Relaxed point defects in Mg2Al2Te2S3 (P-3m1)

Each is one defect in a periodic cell, named by the atoms that it adds and removes. Nearby atoms may have rearranged, and its site needn't be the most stable one. Unless it was free, the lattice is the bulk crystal's, which may come from another functional.

Li in place of one Mg atom (Al14LiMg13S21Te14, charge +1), loosely relaxed in r2SCAN+rVV10:
63
Lattice="7.8782 6.8227 0 -1.9695 10.234 0 0 0 16.0652" pbc="T T T"
S 4.039 6.956 0.126
S 1.747 10.325 0.102
Li 0.031 2.682 1.232
Mg 3.736 9.252 1.23
Mg 2.109 12.674 1.236
Mg 6.002 5.606 1.355
Mg -0.131 8.963 1.366
Mg 1.977 5.708 1.478
Mg 5.948 12.414 1.473
S 3.998 4.604 2.719
S 1.929 8.024 2.704
S 3.878 11.366 2.669
S 5.873 14.631 2.737
S 0.045 4.594 2.8
S 1.057 0.946 3.002
S 6.816 7.8 3.011
Al 3.965 11.305 4.828
Al 3.956 4.527 4.886
Al 1.965 7.898 4.859
Al 5.923 14.664 4.908
Al 0.019 4.507 4.951
Al 6.134 7.872 5.17
Al -0.2 11.282 5.153
Te 3.991 9.014 6.085
Te 1.948 12.415 6.091
Te 2.002 5.666 6.228
Te 5.877 12.416 6.241
Te 5.939 5.559 6.294
Te -0.001 8.961 6.285
Te 0.015 2.333 6.546
Te 3.938 4.556 9.835
Te 1.976 7.982 9.839
Te 3.933 11.374 9.84
Te 5.9 14.812 9.827
Te 0.009 4.571 9.872
Te 5.885 7.999 9.891
Te -0.009 11.385 9.867
Al 5.889 5.705 11.147
Al -0.008 9.107 11.143
Al 1.967 12.521 11.149
Al 5.899 12.543 11.113
Al -0.008 2.298 11.197
Al 1.982 5.716 11.151
Al 3.905 9.127 11.197
S 2.014 5.713 13.326
S 5.87 5.726 13.316
S 0.004 9.131 13.312
S 1.981 12.48 13.32
S 5.969 12.572 13.281
S -0.013 2.312 13.376
S 3.9 9.127 13.375
Mg 3.949 4.514 14.522
Mg 1.915 7.958 14.547
Mg 4.049 11.446 14.476
Mg 5.9 14.847 14.515
Mg 0.028 4.603 14.553
Mg 5.9 7.978 14.643
Mg -0.034 11.395 14.605
S 0.043 6.784 16.037
S 3.98 13.664 15.979
S 5.89 16.95 16.026
S 2.084 3.493 16.061
S 5.806 10.298 16.051
